Relaxed surfaces of TaPd8Cu6 (P-31m)

Miller indices refer to the conventional cell with roughly a = 4.7 Å, c = 10.9 Å. A slab's termination, or an adsorbate's site, needn't be the most stable one. Unless it was free, the lattice is the bulk crystal's, which may come from another functional.

A (0001) slab (6 Cu, 8 Pd and 1 Ta atoms), relaxed in RPBE:
15
Lattice="4.7883 0 0 -2.3942 4.1468 0 0 0 23.5936" pbc="T T F"
Pd 1.595 0 7.467
Pd -0.798 1.381 7.467
Pd 1.597 2.765 7.467
Cu 3.193 0 9.605
Cu 0.798 1.381 9.605
Cu -1.597 2.765 9.605
Ta 0 0 11.797
Pd 2.394 1.382 11.797
Pd 0 2.765 11.797
Cu 1.595 0 13.989
Cu -0.798 1.381 13.989
Cu 1.597 2.765 13.989
Pd 3.193 0 16.127
Pd 0.798 1.381 16.127
Pd -1.597 2.765 16.127

A (0001) slab with O added as an adsorbate (18 Cu, 1 O, 24 Pd and 3 Ta atoms), relaxed in RPBE with the first 27 atoms held:
46
Lattice="0 8.2936 0 -7.1825 4.1468 0 0 0 23.5936" pbc="T T F"
Pd -0.798 1.381 6.217
Pd -3.192 2.765 6.217
Pd -5.587 4.147 6.217
Pd -0.799 4.147 6.217
Pd -3.192 5.528 6.217
Pd -5.586 6.912 6.217
Pd -0.798 6.912 6.217
Pd -3.193 8.294 6.217
Pd -5.586 9.675 6.217
Cu -1.597 2.765 8.355
Cu -3.989 4.147 8.355
Cu -6.385 5.528 8.355
Cu -1.597 5.528 8.355
Cu -3.991 6.912 8.355
Cu -6.383 8.294 8.355
Cu -1.595 8.294 8.355
Cu -3.991 9.675 8.355
Cu -6.385 11.059 8.355
Ta 0 0 10.547
Pd -2.394 1.382 10.547
Pd -4.788 2.765 10.547
Pd 0 2.765 10.547
Ta -2.394 4.147 10.547
Pd -4.788 5.529 10.547
Pd 0 5.529 10.547
Pd -2.394 6.911 10.547
Ta -4.788 8.294 10.547
Cu -0.782 1.384 12.737
Cu -3.201 2.777 12.737
Cu -0.796 4.15 12.725
Cu -0.797 6.908 12.725
Cu -3.199 8.279 12.737
Cu -5.59 9.676 12.725
Cu -5.597 4.152 12.755
Cu -3.191 5.518 12.755
Cu -5.577 6.918 12.755
Pd -1.591 2.761 14.836
Pd -1.601 8.291 14.837
Pd -3.99 9.681 14.837
Pd -1.571 5.533 14.87
Pd -6.4 8.313 14.87
Pd -6.393 11.034 14.87
Pd -3.95 4.11 14.963
Pd -6.436 5.513 14.963
Pd -3.978 6.964 14.963
O -4.788 5.529 16.142

A (0001) slab with O added as an adsorbate (18 Cu, 1 O, 24 Pd and 3 Ta atoms), relaxed in RPBE with the first 27 atoms held:
46
Lattice="0 8.2936 0 -7.1825 4.1468 0 0 0 23.5936" pbc="T T F"
Pd -0.798 1.381 6.217
Pd -3.192 2.765 6.217
Pd -5.587 4.147 6.217
Pd -0.799 4.147 6.217
Pd -3.192 5.528 6.217
Pd -5.586 6.912 6.217
Pd -0.798 6.912 6.217
Pd -3.193 8.294 6.217
Pd -5.586 9.675 6.217
Cu -1.597 2.765 8.355
Cu -3.989 4.147 8.355
Cu -6.385 5.528 8.355
Cu -1.597 5.528 8.355
Cu -3.991 6.912 8.355
Cu -6.383 8.294 8.355
Cu -1.595 8.294 8.355
Cu -3.991 9.675 8.355
Cu -6.385 11.059 8.355
Ta 0 0 10.547
Pd -2.394 1.382 10.547
Pd -4.788 2.765 10.547
Pd 0 2.765 10.547
Ta -2.394 4.147 10.547
Pd -4.788 5.529 10.547
Pd 0 5.529 10.547
Pd -2.394 6.911 10.547
Ta -4.788 8.294 10.547
Cu -0.819 1.399 12.749
Cu -5.562 4.137 12.749
Cu -0.807 4.128 12.742
Cu -3.204 5.512 12.742
Cu -5.591 6.904 12.714
Cu -0.796 6.915 12.718
Cu -3.214 8.308 12.738
Cu -5.563 9.664 12.738
Cu -3.183 2.781 12.761
Pd -6.385 5.527 14.846
Pd -3.999 6.904 14.841
Pd -6.386 8.282 14.841
Pd -1.583 5.552 14.856
Pd -1.589 8.273 14.859
Pd -6.406 11.055 14.859
Pd -1.527 2.773 15.016
Pd -4.017 4.211 15.016
Pd -4.022 9.621 14.953
O -3.209 2.736 16.139

A (0001) slab with OH added as an adsorbate (18 Cu, 1 H, 1 O, 24 Pd and 3 Ta atoms), relaxed in RPBE with the first 27 atoms held:
47
Lattice="0 8.2936 0 -7.1825 4.1468 0 0 0 23.5936" pbc="T T F"
Pd -0.798 1.381 6.217
Pd -3.192 2.765 6.217
Pd -5.587 4.147 6.217
Pd -0.799 4.147 6.217
Pd -3.192 5.528 6.217
Pd -5.586 6.912 6.217
Pd -0.798 6.912 6.217
Pd -3.193 8.294 6.217
Pd -5.586 9.675 6.217
Cu -1.597 2.765 8.355
Cu -3.989 4.147 8.355
Cu -6.385 5.528 8.355
Cu -1.597 5.528 8.355
Cu -3.991 6.912 8.355
Cu -6.383 8.294 8.355
Cu -1.595 8.294 8.355
Cu -3.991 9.675 8.355
Cu -6.385 11.059 8.355
Ta 0 0 10.547
Pd -2.394 1.382 10.547
Pd -4.788 2.765 10.547
Pd 0 2.765 10.547
Ta -2.394 4.147 10.547
Pd -4.788 5.529 10.547
Pd 0 5.529 10.547
Pd -2.394 6.911 10.547
Ta -4.788 8.294 10.547
Cu -0.798 1.378 12.722
Cu -5.575 4.14 12.743
Cu -0.791 4.139 12.724
Cu -5.56 6.936 12.739
Cu -0.79 6.921 12.727
Cu -5.589 9.679 12.727
Cu -3.212 2.797 12.753
Cu -3.206 5.509 12.756
Cu -3.217 8.259 12.754
Pd -6.409 5.534 14.835
Pd -1.555 5.535 14.843
Pd -3.982 9.686 14.845
Pd -1.577 2.762 14.859
Pd -3.986 6.937 14.95
Pd -6.381 8.309 14.867
Pd -1.583 8.304 14.862
Pd -6.378 11.059 14.866
Pd -3.956 4.14 14.952
O -4.186 5.559 16.62
H -3.332 5.571 17.091

A (0001) slab with OH added as an adsorbate (18 Cu, 1 H, 1 O, 24 Pd and 3 Ta atoms), relaxed in RPBE with the first 27 atoms held:
47
Lattice="0 8.2936 0 -7.1825 4.1468 0 0 0 23.5936" pbc="T T F"
Pd -0.798 1.381 6.217
Pd -3.192 2.765 6.217
Pd -5.587 4.147 6.217
Pd -0.799 4.147 6.217
Pd -3.192 5.528 6.217
Pd -5.586 6.912 6.217
Pd -0.798 6.912 6.217
Pd -3.193 8.294 6.217
Pd -5.586 9.675 6.217
Cu -1.597 2.765 8.355
Cu -3.989 4.147 8.355
Cu -6.385 5.528 8.355
Cu -1.597 5.528 8.355
Cu -3.991 6.912 8.355
Cu -6.383 8.294 8.355
Cu -1.595 8.294 8.355
Cu -3.991 9.675 8.355
Cu -6.385 11.059 8.355
Ta 0 0 10.547
Pd -2.394 1.382 10.547
Pd -4.788 2.765 10.547
Pd 0 2.765 10.547
Ta -2.394 4.147 10.547
Pd -4.788 5.529 10.547
Pd 0 5.529 10.547
Pd -2.394 6.911 10.547
Ta -4.788 8.294 10.547
Cu -0.76 1.381 12.741
Cu -3.21 2.798 12.74
Cu -5.597 4.153 12.749
Cu -0.797 4.15 12.725
Cu -3.192 5.517 12.749
Cu -5.576 6.918 12.749
Cu -0.796 6.908 12.725
Cu -3.212 8.261 12.74
Cu -5.59 9.676 12.725
Pd -1.592 2.76 14.839
Pd -1.602 8.293 14.839
Pd -3.988 9.682 14.839
Pd -3.951 4.109 14.912
Pd -6.435 5.514 14.915
Pd -1.579 5.53 14.863
Pd -3.978 6.964 14.915
Pd -6.394 8.308 14.863
Pd -6.392 11.043 14.863
O -4.791 5.532 16.411
H -4.812 5.551 17.381

A (0001) slab with OH added as an adsorbate (18 Cu, 1 H, 1 O, 24 Pd and 3 Ta atoms), relaxed in RPBE with the first 27 atoms held:
47
Lattice="0 8.2936 0 -7.1825 4.1468 0 0 0 23.5936" pbc="T T F"
Pd -0.798 1.381 6.217
Pd -3.192 2.765 6.217
Pd -5.587 4.147 6.217
Pd -0.799 4.147 6.217
Pd -3.192 5.528 6.217
Pd -5.586 6.912 6.217
Pd -0.798 6.912 6.217
Pd -3.193 8.294 6.217
Pd -5.586 9.675 6.217
Cu -1.597 2.765 8.355
Cu -3.989 4.147 8.355
Cu -6.385 5.528 8.355
Cu -1.597 5.528 8.355
Cu -3.991 6.912 8.355
Cu -6.383 8.294 8.355
Cu -1.595 8.294 8.355
Cu -3.991 9.675 8.355
Cu -6.385 11.059 8.355
Ta 0 0 10.547
Pd -2.394 1.382 10.547
Pd -4.788 2.765 10.547
Pd 0 2.765 10.547
Ta -2.394 4.147 10.547
Pd -4.788 5.529 10.547
Pd 0 5.529 10.547
Pd -2.394 6.911 10.547
Ta -4.788 8.294 10.547
Cu -0.793 1.377 12.729
Cu -5.581 4.147 12.75
Cu -0.789 4.147 12.729
Cu -5.58 6.92 12.731
Cu -0.793 6.916 12.729
Cu -3.193 8.294 12.731
Cu -5.58 9.667 12.731
Cu -3.197 2.809 12.752
Cu -3.197 5.484 12.752
Pd -1.571 2.758 14.858
Pd -6.383 5.538 14.859
Pd -1.571 5.536 14.858
Pd -3.976 6.922 14.863
Pd -6.371 8.294 14.868
Pd -1.585 8.294 14.864
Pd -3.976 9.665 14.863
Pd -6.383 11.049 14.859
Pd -3.966 4.147 14.966
O -4.167 4.147 16.965
H -5.112 4.147 17.206
